Relaxed structures: Im-3m Ta(110) on Pm-3m PrMg(110)

11 cells of Ta(110) on 4 of PrMg(110), with [1-13] along [1-10]; the film is strained by +1.2% and +1.2% in the plane and −1.3% along its normal. The learned potential PET-MAD placed the film on the substrate, for up to three pairs of terminations. DFT then relaxed up to 6 Å on each side of the interface, with the rest of the substrate held and the rest of the film rigid, and the same atoms of each slab alone.

The interface (Mg20Pr20Ta55), relaxed in r2SCAN+rVV10:
95
Lattice="0 5.5288 0 -15.6378 0 0 0 0 35.84" pbc="T T F"
Mg -13.684 2.757 6.537
Mg -9.775 2.757 6.537
Mg -5.866 2.757 6.537
Mg -1.956 2.757 6.537
Pr -11.729 5.521 6.519
Pr -7.82 5.521 6.519
Pr -3.91 5.521 6.519
Pr -0.001 5.521 6.519
Mg -13.68 0.003 9.236
Mg -9.771 0.003 9.236
Mg -5.861 0.003 9.236
Mg -1.952 0.003 9.236
Pr -11.729 2.767 9.264
Pr -7.82 2.767 9.264
Pr -3.91 2.767 9.264
Pr -0.001 2.767 9.264
Pr -11.728 0 12.066
Pr -7.819 0 12.066
Pr -3.909 0 12.066
Pr 0 0 12.066
Mg -13.683 2.764 12.066
Mg -9.774 2.764 12.066
Mg -5.864 2.764 12.066
Mg -1.955 2.764 12.066
Mg -5.865 0.023 14.843
Mg -1.947 0.031 14.823
Pr -11.722 2.737 14.793
Pr -15.625 2.778 14.806
Pr -7.838 2.765 14.841
Pr -3.905 2.769 14.829
Mg -13.682 5.525 14.789
Mg -9.775 5.522 14.8
Mg -13.683 2.604 17.637
Pr -15.59 5.25 17.564
Pr -3.845 5.246 17.579
Pr -11.756 5.397 17.552
Pr -7.888 5.368 17.585
Mg -1.779 2.384 17.665
Mg -5.837 2.461 17.744
Mg -9.952 2.671 17.782
Ta -15.301 2.575 20.243
Ta -12.402 1.956 20.279
Ta -2.514 3.208 20.343
Ta -8.142 3.89 20.34
Ta -13.833 5.024 20.297
Ta -1.096 0.109 20.362
Ta -3.917 0.649 20.424
Ta -6.744 0.944 20.371
Ta -9.567 1.332 20.373
Ta -5.315 3.658 20.389
Ta -10.962 4.436 20.376
Ta -14.562 1.034 22.548
Ta -13.15 3.496 22.544
Ta -11.741 0.473 22.575
Ta -1.746 1.582 22.575
Ta -4.61 2.054 22.606
Ta -7.452 2.502 22.592
Ta -10.306 2.974 22.583
Ta -0.319 4.07 22.564
Ta -3.172 4.584 22.607
Ta -6.035 5.044 22.626
Ta -8.88 5.487 22.609
Ta -1.054 0.012 24.877
Ta -3.897 0.514 24.877
Ta -6.741 1.017 24.877
Ta -9.584 1.519 24.877
Ta -12.427 2.022 24.877
Ta -15.27 2.525 24.877
Ta -2.476 3.027 24.877
Ta -5.319 3.53 24.877
Ta -8.162 4.032 24.877
Ta -11.006 4.535 24.877
Ta -13.849 5.038 24.877
Ta -8.869 0.012 27.216
Ta -11.712 0.515 27.216
Ta -14.555 1.018 27.216
Ta -1.761 1.52 27.216
Ta -4.604 2.023 27.216
Ta -7.447 2.525 27.216
Ta -10.29 3.028 27.216
Ta -13.134 3.531 27.216
Ta -0.339 4.033 27.216
Ta -3.182 4.536 27.216
Ta -6.026 5.038 27.216
Ta -1.043 0.013 29.391
Ta -3.886 0.515 29.391
Ta -6.73 1.018 29.391
Ta -9.573 1.521 29.391
Ta -12.416 2.023 29.391
Ta -15.259 2.526 29.391
Ta -2.465 3.029 29.391
Ta -5.308 3.531 29.391
Ta -8.151 4.034 29.391
Ta -10.994 4.536 29.391
Ta -13.838 5.039 29.391

The strained slab of Im-3m Ta(110) alone (Ta55), relaxed in r2SCAN+rVV10:
55
Lattice="0 5.5288 0 -15.6378 0 0 0 0 22.4" pbc="T T F"
Ta -3.888 0.475 6.713
Ta -6.732 0.978 6.713
Ta -9.575 1.481 6.713
Ta -12.418 1.984 6.713
Ta -15.262 2.486 6.713
Ta -2.467 2.989 6.713
Ta -5.311 3.491 6.713
Ta -8.154 3.994 6.713
Ta -10.996 4.497 6.713
Ta -13.84 4.999 6.713
Ta -1.045 5.502 6.713
Ta -11.707 0.476 8.91
Ta -14.55 0.979 8.91
Ta -1.756 1.481 8.91
Ta -4.599 1.984 8.91
Ta -7.442 2.486 8.91
Ta -10.286 2.989 8.91
Ta -13.129 3.492 8.911
Ta -0.334 3.994 8.911
Ta -3.177 4.497 8.911
Ta -6.021 5 8.911
Ta -8.864 5.502 8.91
Ta -3.889 0.476 11.201
Ta -6.733 0.978 11.201
Ta -9.576 1.481 11.201
Ta -12.419 1.984 11.201
Ta -15.262 2.486 11.201
Ta -2.468 2.989 11.201
Ta -5.311 3.491 11.201
Ta -8.154 3.994 11.201
Ta -10.998 4.497 11.201
Ta -13.841 4.999 11.201
Ta -1.046 5.502 11.201
Ta -11.704 0.476 13.54
Ta -14.547 0.979 13.54
Ta -1.753 1.482 13.54
Ta -4.596 1.984 13.54
Ta -7.439 2.487 13.54
Ta -10.282 2.99 13.54
Ta -13.126 3.492 13.54
Ta -0.331 3.995 13.54
Ta -3.174 4.497 13.54
Ta -6.018 5 13.54
Ta -8.861 5.503 13.54
Ta -3.878 0.477 15.715
Ta -6.722 0.98 15.715
Ta -9.565 1.482 15.715
Ta -12.408 1.985 15.715
Ta -15.251 2.488 15.715
Ta -2.457 2.99 15.715
Ta -5.3 3.493 15.715
Ta -8.143 3.995 15.715
Ta -10.986 4.498 15.715
Ta -13.83 5.001 15.715
Ta -1.035 5.503 15.715
